Relaxed structures: Ccce AuSn4(010) on P21/c ZrO2(11-1)

2 cells of AuSn4(010) on 2 of ZrO2(11-1), with [001] along [101]; the film is strained by +4.3% and +0.2% in the plane and −2.1% along its normal. The learned potential PET-MAD placed the film on the substrate, for up to three pairs of terminations. DFT then relaxed up to 6 Å on each side of the interface, with the rest of the substrate held and the rest of the film rigid, and the same atoms of each slab alone.

The interface (8 Au, 96 O, 32 Sn and 48 Zr atoms), relaxed in r2SCAN+rVV10:
184
Lattice="6.7735 0 0 -0.2732 13.1328 0 0 0 43.2" pbc="T T F"
O 4.405 2.139 6.717
O 0.881 8.705 6.717
O 1.409 1.271 7.165
O 4.66 7.837 7.165
O 6.147 4.508 7.253
O 2.624 11.074 7.253
O 6.006 0.114 7.645
Zr 6.158 2.23 7.608
O 2.483 6.681 7.645
Zr 2.635 8.797 7.608
O 3.123 4.295 7.866
Zr 4.511 5.889 7.884
O 6.373 10.862 7.866
Zr 0.987 12.456 7.884
Zr 3.013 2.236 8.148
Zr 6.263 8.803 8.148
Zr 1.161 5.181 8.163
Zr 4.411 11.747 8.163
O 3.235 0.074 8.679
O 6.485 6.64 8.679
O 1.008 3.197 8.862
O 4.258 9.763 8.862
O 4.978 2.363 9.214
O 1.455 8.929 9.214
O 4.263 6.176 9.853
O 0.74 12.743 9.853
O 1.466 5.456 10.245
O 4.716 12.023 10.245
O 2.77 2.034 10.439
O 6.02 8.6 10.439
Zr 6.24 6.392 10.784
Zr 2.717 12.959 10.784
O 6.053 4.342 10.932
O 2.53 10.908 10.932
Zr 1.247 3.399 11.02
Zr 4.497 9.965 11.02
Zr 4.729 2.778 11.207
Zr 1.206 9.344 11.207
O 6.696 1.851 11.336
O 3.173 8.418 11.336
Zr 2.964 6.395 11.478
Zr 6.215 12.961 11.478
O 3.222 4.189 11.8
O 6.472 10.755 11.8
O 4.497 0.752 11.983
O 0.974 7.318 11.983
O 4.926 6.53 12.36
O 1.403 13.096 12.36
O 1.028 3.821 13.045
O 4.278 10.387 13.045
O 4.98 3.032 13.422
O 1.457 9.599 13.422
O 2.736 6.17 13.612
O 5.986 12.737 13.612
Zr 2.99 3.955 13.944
Zr 6.24 10.522 13.944
O 2.789 1.919 14.099
O 6.039 8.486 14.099
Zr 4.752 1.017 14.207
Zr 1.229 7.583 14.207
Zr 1.475 0.35 14.365
Zr 4.726 6.917 14.365
O -0.085 6.014 14.473
O 3.165 12.581 14.473
Zr 6.487 3.979 14.628
Zr 2.964 10.545 14.628
O -0.032 1.763 14.959
O 3.218 8.33 14.959
O 4.497 4.901 15.149
O 0.974 11.468 15.149
O 1.676 4.113 15.527
O 4.926 10.679 15.527
O 4.551 1.404 16.212
O 1.028 7.971 16.212
O 1.73 0.616 16.589
O 4.98 7.182 16.589
O 6.259 3.754 16.779
O 2.736 10.32 16.779
Zr 6.514 1.538 17.11
Zr 2.99 8.105 17.11
O 2.789 6.069 17.266
O 6.039 12.636 17.266
Zr 4.752 5.167 17.374
Zr 1.229 11.733 17.374
Zr 1.475 4.5 17.532
Zr 4.726 11.067 17.532
O 3.438 3.598 17.64
O -0.085 10.164 17.64
Zr 3.237 1.562 17.795
Zr 6.487 8.128 17.795
O -0.032 5.913 18.126
O 3.218 12.479 18.126
O 1.247 2.485 18.316
O 4.497 9.051 18.316
O 5.2 1.696 18.694
O 1.676 8.263 18.694
O 4.551 5.554 19.378
O 1.028 12.12 19.378
O 1.718 4.781 19.758
O 4.967 11.348 19.757
O 3.007 1.333 19.944
O 6.258 7.896 19.946
Zr 6.505 5.695 20.277
Zr 2.982 12.257 20.267
O 6.299 3.665 20.409
O 2.772 10.231 20.414
Zr 1.488 2.751 20.534
Zr 4.739 9.316 20.536
Zr 4.988 2.109 20.701
Zr 1.463 8.664 20.705
O 0.175 1.18 20.791
O 3.426 7.746 20.791
Zr 3.237 5.707 20.962
Zr 6.488 12.271 20.956
O 3.463 3.492 21.281
O -0.055 10.056 21.279
O 4.763 0.066 21.508
O 1.244 6.627 21.518
O 5.207 5.895 21.886
O 1.688 12.482 21.879
O 1.257 3.164 22.53
O 4.502 9.719 22.523
O 5.223 2.332 22.861
O 1.701 8.889 22.871
O 2.996 5.453 23.073
O 6.236 12 23.057
Zr 3.269 3.273 23.48
Zr 6.499 9.833 23.481
Zr 5.064 0.318 23.595
Zr 1.537 6.886 23.639
O 6.349 7.782 23.746
O 3.13 1.224 23.836
Zr 4.967 6.216 23.887
Zr 1.454 12.777 23.869
Zr 0.024 3.281 24.131
O 0.225 5.376 24.081
Zr 3.237 9.837 24.117
O 3.478 11.935 24.058
O 0.167 1.062 24.289
O 3.387 7.621 24.402
O 4.824 4.214 24.502
O 1.279 10.796 24.49
O 1.919 3.429 25.005
O 5.126 9.95 24.994
Au 0.297 1.304 27.024
Au 0.258 7.847 27.034
Sn 5.132 9.769 27.128
Sn 2.219 3.144 27.151
Sn 2.16 9.689 27.394
Sn 5.156 3.134 27.524
Sn 5.097 6.043 27.483
Sn 1.956 12.597 27.54
Sn 4.865 12.638 27.489
Sn 2.185 6.024 27.567
Sn 1.494 0.174 30.314
Sn 5.969 2.305 30.281
Sn 2.505 3.37 30.276
Sn 4.717 5.546 30.344
Sn 1.32 6.731 30.328
Sn 5.812 8.886 30.265
Sn 2.501 9.972 30.288
Sn 4.644 12.124 30.339
Au 3.756 1.211 31.775
Au 0.304 4.499 31.789
Au 3.62 7.777 31.775
Au 0.167 11.065 31.789
Sn 6.058 0.157 33.238
Sn 1.469 2.28 33.241
Sn 5.922 6.723 33.238
Sn 1.333 8.846 33.241
Sn 4.829 3.436 33.295
Sn 2.559 5.554 33.287
Sn 4.693 10.003 33.295
Sn 2.422 12.12 33.287
Sn 1.782 2.65 36.134
Sn 5.643 2.67 36.093
Sn 1.743 6.315 36.081
Sn 5.597 6.335 36.126
Sn 1.645 9.216 36.134
Sn 5.507 9.236 36.093
Sn 1.606 12.881 36.081
Sn 5.461 12.902 36.126
Au 3.69 4.492 36.417
Au 3.554 11.058 36.417

The strained slab of Ccce AuSn4(010) alone (8 Au and 32 Sn atoms), relaxed in r2SCAN+rVV10:
40
Lattice="6.7735 0 0 -0.2732 13.1328 0 0 0 22.4" pbc="T T F"
Au 0.407 1.253 6.543
Au 0.271 7.819 6.543
Sn 2.301 3.094 6.845
Sn 5.152 5.977 6.846
Sn 2.165 9.66 6.845
Sn 5.015 12.543 6.846
Sn 5.225 3.068 6.948
Sn 2.227 6.003 6.944
Sn 5.089 9.635 6.948
Sn 2.091 12.569 6.944
Sn 1.55 0.181 9.739
Sn 6.042 2.332 9.744
Sn 2.646 3.468 9.728
Sn 4.812 5.607 9.73
Sn 1.414 6.747 9.739
Sn 5.905 8.898 9.744
Sn 2.51 10.034 9.728
Sn 4.675 12.173 9.73
Au 3.795 1.253 11.202
Au 0.342 4.541 11.216
Au 3.658 7.819 11.202
Au 0.206 11.107 11.216
Sn 6.097 0.199 12.665
Sn 1.507 2.322 12.668
Sn 4.867 3.478 12.723
Sn 2.597 5.596 12.713
Sn 5.96 6.765 12.665
Sn 1.371 8.888 12.668
Sn 4.731 10.045 12.723
Sn 2.461 12.162 12.713
Sn 5.682 2.712 15.52
Sn 1.781 6.356 15.508
Sn 5.545 9.278 15.52
Sn 1.644 12.923 15.508
Sn 1.82 2.692 15.561
Sn 5.635 6.377 15.553
Sn 1.684 9.258 15.561
Sn 5.499 12.944 15.553
Au 3.729 4.534 15.844
Au 3.592 11.1 15.844
